Relaxed crystal structures

ThMg2Ge2 (P-3m1), relaxed in r2SCAN+rVV10:
{"group": "P-3m1", "cell": {"a": 4.408, "c": 7.106}, "sites": [["Th", "1a", 0, 0, 0], ["Mg", "2d", "1/3", "2/3", 0.3687], ["Ge", "2d", "1/3", "2/3", 0.7624]]}

ThMg2Sn2 (P-3m1), relaxed in r2SCAN+rVV10:
{"group": "P-3m1", "cell": {"a": 4.673, "c": 7.473}, "sites": [["Th", "1a", 0, 0, 0], ["Mg", "2d", "1/3", "2/3", 0.3672], ["Sn", "2d", "1/3", "2/3", 0.7628]]}
